Relaxed crystal structures

Sc5Sb3 (P63/mcm), relaxed in r2SCAN+rVV10:
{"group": "P6_3/mcm", "cell": {"a": 8.426, "c": 5.888}, "sites": [["Sc", "4d", "1/3", "2/3", 0], ["Sc", "6g", 0.2462, 0, 0.25], ["Sb", "6g", 0.6133, 0, 0.25]]}

Sc8Te3 (C2/m), relaxed in r2SCAN+rVV10:
{"group": "C2/m", "cell": {"a": 28.94, "b": 3.846, "c": 22.34, "beta": 122.61}, "sites": [["Sc", "4i", 0.0075, 0, 0.4126], ["Sc", "4i", 0.0116, 0, 0.9319], ["Sc", "4i", 0.0619, 0, 0.7847], ["Sc", "4i", 0.1509, 0, 0.6902], ["Sc", "4i", 0.1675, 0, 0.3479], ["Sc", "4i", 0.2016, 0, 0.971], ["Sc", "4i", 0.2391, 0, 0.5422], ["Sc", "4i", 0.2774, 0, 0.8971], ["Sc", "4i", 0.2879, 0, 0.3667], ["Sc", "4i", 0.3024, 0, 0.7455], ["Sc", "4i", 0.3282, 0, 0.1547], ["Sc", "4i", 0.3667, 0, 0.5627], ["Sc", "4i", 0.4078, 0, 0.0887], ["Sc", "4i", 0.4259, 0, 0.9311], ["Sc", "4i", 0.4373, 0, 0.4465], ["Sc", "4i", 0.4601, 0, 0.7848], ["Te", "4i", 0.056, 0, 0.3267], ["Te", "4i", 0.1049, 0, 0.1868], ["Te", "4i", 0.1303, 0, 0.5378], ["Te", "4i", 0.1309, 0, 0.0304], ["Te", "4i", 0.2594, 0, 0.2206], ["Te", "4i", 0.4253, 0, 0.307]]}

Sc8Te (P-62m), relaxed in r2SCAN+rVV10:
{"group": "P-62m", "cell": {"a": 8.449, "c": 3.523}, "sites": [["Sc", "2c", "1/3", "2/3", 0], ["Sc", "3f", 0.2803, 0, 0], ["Sc", "3g", 0.6147, 0, 0.5], ["Te", "1b", 0, 0, 0.5]]}
